Relaxed structures: amorphous As45Te37Se18

A learned potential made each cell by melting and quenching, and DFT then relaxed it at 0 K.

A cell of the glass, with its volume free (As44Se18Te36), relaxed in r2SCAN+rVV10:
98
Lattice="14.5573 0 0 0 14.5573 0 0 0 14.5573" pbc="T T T"
As 14.359 8.351 0.035
Te 12.888 11.734 0.014
As 6.563 4.341 0.071
As 8.974 5.013 0.243
Te 11.227 1.415 0.425
Se 8.787 7.403 0.564
Te 5.125 6.387 0.839
Te 2.897 4.823 0.974
Te 2.649 10.18 1.027
Te 9.708 12.123 1.065
As 6.238 13.592 1.054
As 11.001 7.956 1.352
As 12.989 5.127 1.513
Te 14.22 13.786 1.466
Te 7.704 1.093 1.795
As 10.034 14.506 2.28
Te 14.474 7.134 2.365
Se 13.831 3.14 2.578
Te 9.366 4.375 2.76
Te 4.18 13.478 2.758
Te 4.373 9.312 2.926
As 8.148 11.046 3.034
As 11.364 6.085 3.056
Se 2.385 1.915 3.348
As 4.82 2.057 3.297
As 2.362 4.325 3.563
Te 0.559 12.369 3.691
As 4.757 4.451 4.2
As 7.291 7.289 4.234
Te 9.337 9.026 4.279
As 5.04 11.528 4.3
As 8.943 12.79 4.6
As 12.6 0.682 4.657
Te 11.471 11.952 4.652
Se 13.202 3.062 4.866
As 0.255 14.315 5.534
As 4.849 1.117 5.591
Se 2.366 7.234 5.717
Se 7.263 1.146 5.799
Te 8.316 5.397 5.816
Te 3.034 11.682 6
Te 6.206 8.845 6.051
As 4.648 3.484 6.501
Se 13.921 6.502 6.535
Se 7.982 11.936 6.616
Se 11.309 0.645 6.672
As 11.736 7.519 6.822
Se 2.26 3.636 6.897
As 14.046 12.536 7.045
Te 4.465 7.008 7.144
As 11.566 12.821 7.127
As 0.739 8.342 7.191
As 7.727 14.166 7.641
As 4.703 11.342 8.029
Se 14.325 1.536 8.196
Te 12.339 9.65 8.232
Te 7.473 6.088 8.361
As 2.135 1.902 8.549
Se 11.012 4.361 8.68
Te 5.35 13.803 8.688
Te 9.167 8.19 8.885
As 11.424 6.761 9.103
As 0.021 13.855 9.109
Te 6.779 2.483 9.216
Se 1.722 7.684 9.394
Te 2.821 11.595 9.846
Se 4.009 4.653 10.02
As 9.135 1.822 10.143
As 1.838 3.671 10.28
Se 12.521 13.38 10.281
Se 6.951 10.753 10.356
As 9.681 4.203 10.638
Te 9.018 12.229 10.627
As 14.334 7.553 10.847
As 13.595 9.983 11.041
Te 13.525 4.137 11.092
Te 5.108 7.845 11.144
As 5.363 3.151 11.345
As 12.157 0.951 11.418
As 3.155 9.57 11.558
As 7.383 8.924 11.853
As 1.554 0.353 12.01
Te 7.081 13.769 12.189
Se 6.873 4.793 12.257
As 8.548 1.33 12.515
As 2.248 2.696 12.487
Se 11.341 3.942 12.471
Te 11.469 9.482 12.549
Te 0.563 11.419 12.818
Te 1.349 6.956 12.928
As 10.504 14.437 12.988
As 13.93 0.827 13.188
As 14.528 3.267 13.361
Te 4.362 11.143 13.487
As 12.255 7.253 13.817
Te 5.058 0.772 14.025
Te 6.656 9.8 14.265
Te 2.446 14.225 14.424

A cell of the glass, with its volume free (As46Se18Te38), relaxed in r2SCAN+rVV10:
102
Lattice="14.6757 0 0 0 14.6757 0 0 0 14.6757" pbc="T T T"
Se 11.619 3.41 0.053
As 2.008 14.347 0.293
Te 10.202 6.216 0.427
Se 6.293 10.983 0.398
As 4.614 7.714 0.474
Te 9.377 8.882 0.812
Te 7.767 2.069 0.868
As 10.462 1.714 1.242
As 12.147 12.645 1.182
Te 0.01 3.108 1.457
Te 2.518 6.898 1.848
Te 13.542 7.784 1.939
Te 14.442 11.623 1.915
Te 4.107 2.088 1.959
Te 7.491 14.153 2.344
Se 6.121 7.792 2.399
Te 2.609 9.621 2.441
As 0.919 13.961 2.478
Te 7.915 4.232 2.558
As 5.953 10.198 2.658
As 10.458 3.29 3.157
Se 8.25 11.177 3.164
As 11.351 14.01 3.152
Se 2.981 13.073 3.388
Te 1.981 2.908 3.54
Te 11.795 9.042 3.647
Te 12.879 1.417 3.836
As 10.425 6.831 4.154
Te 6.071 14.248 4.729
Te 12.484 12.399 4.834
As 13.408 4.934 4.852
Te 0.565 6.808 4.993
As 2.74 9.216 5.032
Te 9.351 1.996 5.167
As 9.291 10.534 5.254
Te 8.428 8.04 5.384
Te 4.101 5.144 5.545
As 1.768 13.419 5.471
As 6.022 3.302 5.557
Te 0.958 10.922 5.929
Te 4.919 10.33 6.042
As 8.365 13.603 6.029
Se 11.594 5.94 6.112
As 11.726 1.466 6.221
Se 7.634 4.87 6.412
Se 14.461 3.593 6.546
As 11.65 13.721 6.947
As 3.217 1.876 7.043
Se 7.924 11.439 7.077
As 5.791 6.207 7.286
Te 3.69 13.913 7.251
As 0.187 7.394 7.516
As 5.497 2.421 7.878
Se 12.406 10.231 7.894
Te 14.087 13.976 7.984
Te 8.425 0.537 8.1
Te 2.776 7.555 8.142
As 3.399 10.155 8.242
As 14.3 5.111 8.49
Se 8.175 7.506 8.718
Se 1.879 2.12 9.043
Te 10.556 3.909 8.961
As 14.149 11.503 9.021
As 2.039 4.552 9.113
As 5.096 4.565 9.068
As 10.599 7.492 9.252
As 11.679 1.628 9.473
As 10.608 9.988 9.521
Te 5.363 9.264 9.805
As 9.135 13.643 10.178
Se 5.351 13.369 10.301
Se 7.084 4.39 10.48
As 7.506 6.747 10.919
Se 12.893 12.354 10.852
Te 13.398 6.745 10.962
Te 1.592 9.2 11.032
As 7.15 0.144 11.129
Te 13.628 2.442 11.101
Se 10.414 0.684 11.321
As 10.222 4.365 11.499
Te 1.823 14.137 11.529
As 9.966 6.833 11.56
As 11.938 10.282 11.644
Te 2.092 4.984 11.735
As 4.41 6.322 11.731
Te 7.94 10.36 11.845
As 3.967 8.842 12.022
As 4.043 12.867 12.248
As 12.569 4.48 12.292
Te 4.766 2.1 12.76
Te 10.082 11.768 12.856
As 14.352 6.857 13.44
Se 7.342 14.015 13.391
Te 0.464 9.386 13.57
As 0.552 12.931 13.556
Se 5.344 5.756 13.917
Te 12.932 14.258 13.909
As 7.23 9.001 14.006
As 5.027 14.471 13.987
As 1.095 1.823 14.139
As 12.204 7.832 14.351
As 3.127 3.234 14.464

A cell of the glass, with its volume free (As44Se18Te36), relaxed in r2SCAN+rVV10:
98
Lattice="14.3933 0 0 0 14.3933 0 0 0 14.3933" pbc="T T T"
As 11.924 9.24 0.078
Se 13.31 0.328 0.187
As 13.224 2.753 0.416
Se 10.276 12.621 0.576
As 9.56 3.742 0.811
As 9.686 6.216 1.037
As 6.728 9.773 1.267
Se 3.346 8.879 1.447
As 7.401 14.279 1.4
As 1.714 1.686 1.618
As 3.103 3.796 1.65
Te 9.242 9.551 1.958
Te 6.382 2.217 2.096
Te 6.339 6.393 2.139
Te 1.223 12.127 2.186
As 9.75 14.198 2.377
Te 12.882 9.222 2.523
Se 12.407 2.983 2.651
Te 1.498 5.524 2.886
Se 6.175 12.817 2.923
As 13.09 11.813 3.007
As 4.233 7.637 3.312
Se 3.097 0.875 3.42
As 0.234 2.413 3.501
Te 10.612 6.259 3.484
Te 9.408 12.353 4.227
As 13.911 0.224 4.35
Se 5.653 9.406 4.297
As 8.652 7.956 4.379
As 1.725 13.513 4.374
As 7.119 1.727 4.54
As 9.159 4.231 4.568
Se 2.009 9.389 4.633
As 5.59 14.148 4.824
As 2.029 4.351 5.188
Te 13.731 6.957 5.246
As 3.944 10.462 5.637
Te 13.355 11.311 5.593
Se 10.873 3.052 5.808
Se 9.967 9.427 5.826
As 14.08 4.419 6.046
Te 5.727 3.356 6.12
Te 11.229 13.191 6.132
Te 7.948 5.829 6.217
Se 3.038 6.131 6.486
As 1.401 7.941 6.512
Te 14.17 1.087 6.821
Te 9.217 1.247 6.818
Te 7.101 13.223 6.847
Te 3.757 1.52 7.057
Se 6.415 8.703 7.694
As 4.059 9.082 7.763
As 9.911 8.444 8.022
As 1.458 11.389 8.282
As 0.243 5.054 8.387
Te 12.632 8.612 8.656
Te 5.425 0.137 8.764
Se 3.762 11.143 9.04
Te 12.127 4.924 9.099
As 9.703 10.546 9.347
Te 1.236 13.797 9.34
As 0.59 2.738 9.382
As 9.526 14.364 9.383
Te 5.838 3.952 9.54
As 8.47 4.23 9.487
Te 12.288 13.897 9.558
As 7.222 11.001 9.654
As 7.04 7.514 9.809
Te 1.573 8.28 10.008
As 0.049 10.339 10.158
Se 2.783 2.633 10.493
Te 9.813 2.205 10.727
Te 4.981 6.26 10.828
As 12.32 6.991 10.773
Te 8.007 13.033 11.226
As 0.321 6.487 11.387
Se 9.742 9.207 11.354
Se 13.923 3.068 11.506
As 7.243 9.328 11.518
Te 8.856 5.507 11.738
Te 12.138 12.412 11.876
As 4.35 13.411 11.984
Te 1.725 13.145 12.081
Te 4.051 9.685 12.151
Te 7.404 1.686 12.541
As 1.644 2.344 12.593
Te 14.291 9.952 13.363
Se 11.299 3.395 13.545
As 11.234 14.306 13.466
Te 4.665 1.09 13.606
Te 2.5 4.631 13.634
As 0.65 7.463 13.623
As 7.612 4.07 13.655
As 4.588 11.691 13.799
As 4.219 7.689 13.92
Se 6.999 11.551 13.95
Te 12.416 6.619 14.344
As 6.653 7.731 14.289

A cell of the glass, with its volume free (As46Se18Te38), relaxed in r2SCAN+rVV10:
102
Lattice="14.7509 0 0 0 14.7509 0 0 0 14.7509" pbc="T T T"
Te 1.475 10.635 0.172
Te 6.287 1.094 0.464
As 2.684 2.417 0.518
Se 13.598 2.597 0.536
As 8.88 0.704 0.701
Se 1.849 4.63 0.685
Se 13.48 12.548 0.842
As 0.592 0.998 0.949
As 6.654 9.489 0.863
Te 5.99 4.596 1.018
As 11.445 13.837 1.139
As 2.185 12.958 1.32
Te 9.351 6.957 1.921
Te 13.181 6.106 1.998
As 1.728 7.629 2.144
As 0.021 4.021 2.159
As 0.075 9.526 2.158
Te 4.587 12.921 2.35
As 5.774 2.55 2.637
Te 8.293 11.892 2.619
As 5.245 6.508 2.701
Se 9.461 1.787 2.807
Se 3.428 2.064 2.823
As 7.179 8.059 2.842
Te 3.655 9.258 3.127
As 10.704 12.718 3.22
Te 12.993 0.36 3.535
As 1.541 10.779 3.727
Se 1.091 6.367 4.049
As 10.441 0.169 4.356
Te 9.646 5.419 4.364
Se 10.426 9.304 4.701
Te 3.224 13.017 4.814
Te 6.977 14.667 4.822
As 13.947 12.952 4.871
As 7.103 12.027 4.993
Te 5.644 5.794 5.228
Te 13.625 8.561 5.234
As 8.159 9.054 5.556
As 13.279 4.989 5.728
As 2.68 7.975 5.755
As 1.034 9.839 6.001
As 8.028 6.524 6.065
Se 0.477 3.613 6.206
Se 12.192 12.468 6.376
Te 11.669 3.066 6.546
As 4.988 14.177 6.462
Te 0.896 14.285 6.488
Te 4.032 1.836 6.63
As 11.774 9.908 6.617
Te 4.457 9.73 6.84
As 8.806 12.179 6.872
Te 8.025 2.871 7.253
Se 8.588 9.943 7.82
As 13.88 2.569 7.912
As 13.6 6.256 7.894
Te 11.086 7.029 7.906
Te 2.201 6.998 8.248
As 5.844 2.093 8.519
As 7.489 13.431 8.666
As 4.651 4.281 8.774
As 8.604 4.901 8.821
Te 14.261 14.281 8.902
As 4.078 8.518 9.079
Se 14.144 11.701 9.064
As 5.911 11.537 9.16
Te 3.552 12.746 9.336
Se 6.415 5.811 9.351
Se 13.651 4.398 9.482
As 2.17 1.874 10.076
Te 9.576 12.808 10.213
As 10.162 1.891 10.272
As 11.069 7.354 10.554
Se 8.702 7.843 10.577
Se 11.777 9.64 10.769
Te 4.071 0.276 10.899
Se 7.895 1.276 10.978
As 9.643 4.195 11.024
As 14.096 8.912 10.981
Te 3.718 3.722 11.192
Te 2.807 10.064 11.166
As 0.313 11.189 11.194
Te 6.523 10.704 11.56
Te 2.187 7.416 11.909
Te 5.498 6.899 12.198
Te 0.756 2.233 12.302
As 7.876 3.212 12.492
As 8.974 13.977 12.491
Te 11.421 1.492 12.559
As 8.137 6.683 12.648
Te 13.919 5.836 12.754
Te 6.536 12.925 13.13
As 14.429 8.336 13.397
As 0.582 14.625 13.451
As 12.637 11.322 13.645
Se 2.883 13.861 13.9
As 9.679 2.711 14.139
Te 8.713 8.794 14.106
Te 10.135 12.068 14.219
Te 11.745 5.521 14.432
Se 12.266 9.096 14.426
Te 4.654 8.166 14.552

A cell of the glass, with its volume free (As44Se18Te36), relaxed in r2SCAN+rVV10:
98
Lattice="14.5266 0 0 0 14.5266 0 0 0 14.5266" pbc="T T T"
Se 7.832 10.19 0.097
As 8.693 7.941 0.313
Te 7.165 3.787 0.745
Se 12.488 8.963 0.673
Te 12.741 2.721 1.103
As 7.376 14.264 1.21
Te 9.728 1.073 1.28
Te 1.246 4.735 1.485
Te 4.487 4.089 1.633
As 13.132 11.084 1.594
As 13.193 0.203 1.829
Te 1.874 10.256 1.826
As 3.986 1.52 1.941
Se 10.75 5.915 1.993
As 10.526 8.331 1.992
Te 2.796 12.852 1.962
As 4.307 9.264 2.059
As 10.778 11.795 2.108
Te 7.146 7.691 2.516
As 6.262 1.157 2.901
As 1.5 6.999 2.934
As 11.059 14.098 3.014
As 12.891 6.201 3.118
As 13.92 3.938 3.206
Se 3.874 7.206 3.257
Se 0.055 0.533 3.763
Te 7.519 10.195 3.755
As 13.626 10.102 3.86
Te 8.939 3.596 4.046
As 6.012 13.704 4.438
Te 11.113 10.62 4.461
Te 3.42 13.119 4.662
Se 0.172 11.949 5.018
Te 0.955 5.926 5.229
Se 12.124 2.503 5.548
As 12.974 0.223 5.554
As 9.745 7.207 5.555
Te 4.873 4.189 5.747
Te 12.178 6.261 5.652
As 2.978 2.38 5.81
As 9.794 2.003 5.937
As 8.1 5.333 5.872
Te 6.542 9.128 6.078
Se 8.982 12.744 6.09
As 6.064 1.011 6.204
Te 2.43 9.028 6.437
As 0.748 3.04 6.672
As 4.475 10.656 6.777
As 3.853 0.442 7.14
As 0.781 10.943 7.132
As 13.19 9.631 7.307
As 10.07 10.979 7.397
Te 0.255 0.46 7.494
Te 4.318 6.122 7.661
As 7.19 12.507 7.741
Te 9.095 3.815 7.771
As 9.983 7.831 7.956
Se 12.235 11.675 8.181
As 7.216 0.354 8.342
Se 7.777 7.042 8.587
Se 0.999 4.338 8.667
Te 11.858 0.7 9.014
Te 11.606 6.003 8.964
As 3.389 4.153 9.155
Te 5.276 10.182 9.318
Se 8.748 11.583 9.347
Te 13.555 8.053 9.504
Te 4.939 0.462 9.632
Te 2.912 11.867 10.049
Se 3.863 8.144 10.092
As 1.798 9.484 10.383
Te 6.553 3.713 10.47
As 13.027 3.309 10.649
As 8.328 5.749 10.594
Te 9.734 1.336 10.778
Se 2.983 5.341 11.202
Se 0.236 1.683 11.26
Te 0.073 12.348 11.294
As 13.098 14.471 11.266
Te 12.225 10.071 11.538
Te 6.626 7.035 12.129
Te 10.302 8.051 12.085
Te 13.927 5.326 12.175
Te 6.977 12.828 12.168
As 5.129 4.876 12.371
As 11.47 2.448 12.461
As 8.898 10.86 12.548
As 2.021 9.966 12.836
As 4.509 10.06 12.75
Se 10.15 4.435 12.939
Te 3.316 13.719 13.094
Se 10.914 11.926 13.179
As 11.793 6.125 13.452
Te 6.834 1.344 13.692
Se 2.167 7.709 13.76
As 4.153 1.501 14.009
As 5.197 12.1 14.024
As 4.469 8.13 14.382

A cell of the glass, with its volume free (As46Se18Te38), relaxed in r2SCAN+rVV10:
102
Lattice="14.8163 0 0 0 14.8163 0 0 0 14.8163" pbc="T T T"
As 10.688 10.53 0.036
As 5.158 11.81 0.132
As 12.486 7.179 0.327
As 8.873 6.743 0.514
Te 9.59 12.87 0.474
Se 7.377 8.619 0.551
As 4.061 0.457 1.011
Se 1.934 3.613 0.995
As 5.791 4.996 0.986
As 6.449 14.674 1.128
As 12.281 3.74 1.363
Te 14.669 9.787 1.422
As 13.025 13.493 1.479
As 13.928 5.576 1.568
Te 9.478 1.561 1.683
Te 2.615 7.332 1.672
Se 3.826 10.583 1.743
As 12.399 11.086 1.766
Se 10.719 7.212 2.025
Se 7.743 5.475 2.261
As 6.995 1.86 2.508
Te 0.601 13.321 2.717
As 1.825 5.087 2.902
Te 8.828 12.171 3.048
As 12.834 2.073 3.125
As 6.454 13.335 3.26
As 5.476 10.213 3.524
As 1.06 0.966 3.59
Te 4.083 4.131 3.87
As 10.507 2.256 3.963
Se 5.401 7.891 3.977
Te 0.324 10.188 4.118
Te 3.517 0.406 4.368
Se 6.886 0.521 4.542
Se 8.882 8.831 4.842
Se 10.396 0.081 5.006
Te 14.587 7.627 5.039
As 12.06 8.359 5.22
As 3.793 11.155 5.172
Te 13.616 3.3 5.289
As 3.449 7.547 5.389
As 9.004 6.487 5.581
Se 11.403 6.127 5.796
Te 13.989 13.778 5.921
As 0.435 1.318 5.981
Te 11.227 11.751 6.135
As 3.018 3.995 6.29
As 5.227 12.737 6.477
As 3.008 13.82 6.538
Se 3.61 9.444 6.849
Te 8.285 10.22 6.915
As 11.231 0.816 7.124
Te 4.491 6.016 7.229
Te 4.925 2.58 7.378
As 11.895 9.525 7.51
As 6.636 8.176 7.628
Se 0.076 5.614 7.734
Te 14.492 9.697 7.725
Se 8.571 6.708 7.925
As 12.241 13.477 7.889
Te 8.818 0.734 8.341
Te 3.393 0.684 8.584
Te 8.636 3.515 8.616
As 5.242 11.71 8.769
As 0.129 3.521 8.964
Te 2.71 12.098 9.362
Te 11.966 6.664 9.627
As 14.596 6.852 9.823
As 8.356 12.412 9.82
Te 12.461 3.19 9.865
Se 6.441 8.55 9.998
Se 6.233 13.548 9.985
Te 14.288 10.904 10.265
As 8.758 9.161 10.404
Te 13.358 0.627 10.519
Te 6.407 3.798 10.543
Te 2.883 5.636 10.489
As 9.845 14.282 10.5
As 1.52 9.441 11.045
As 0.458 4.781 11.069
Te 1.046 0.988 11.702
As 8.405 11.107 11.935
Se 9.131 7.436 12.03
As 11.529 7.645 12.025
As 2.528 11.512 11.976
Te 11.002 11.402 12.314
Te 8.344 0.366 12.422
Te 9.849 2.665 12.589
Te 4.198 4.41 12.602
As 7.887 4.4 12.684
Te 4.759 10.406 12.738
Te 0.109 8.34 13.011
Te 4.116 0.404 13.172
Se 11.799 5.65 13.382
Te 14.024 13.273 13.893
As 2.013 6.729 14.003
Te 5.836 6.948 13.983
Te 12.861 2.051 14.233
As 0.379 0.767 14.265
Se 6.572 3.176 14.347
As 0.413 4.831 14.406
As 3.174 13.284 14.68
